Relaxed crystal structures

BaGa2Se4 (Cccm), relaxed in r2SCAN:
{"group": "Cccm", "cell": {"a": 6.305, "b": 11.411, "c": 11.464}, "sites": [["Ba", "4a", 0, 0, 0.25], ["Ga", "8l", 0.0007, 0.258, 0], ["Se", "8k", 0.25, 0.25, 0.161], ["Se", "8l", 0.2383, 0.911, 0]]}

Ba5Sb2O2 (C2/m), relaxed in r2SCAN:
{"group": "C2/m", "cell": {"a": 12.634, "b": 7.764, "c": 7.509, "beta": 102.67}, "sites": [["Ba", "2a", 0, 0, 0], ["Ba", "4h", 0, 0.2389, 0.5], ["Ba", "4i", 0.2648, 0, -0.213], ["Sb", "4i", 0.2645, 0, 0.2827], ["O", "4i", 0.0726, 0, 0.7125]]}

Ba6TiNb4O18 (R-3m), no spin, relaxed in r2SCAN:
{"group": "R-3m", "cell": {"a": 5.778, "c": 42.455}, "sites": [["Ba", "6c", 0, 0, 0.0849], ["Ba", "6c", 0, 0, 0.1864], ["Ba", "6c", 0, 0, 0.3606], ["Ti", "3a", 0, 0, 0], ["Nb", "6c", 0, 0, 0.2772], ["Nb", "6c", 0, 0, 0.4488], ["O", "18h", 0.1679, 0.8321, 0.6933], ["O", "18h", 0.1639, 0.8361, 0.2529], ["O", "18h", 0.164, 0.836, 0.5316]]}
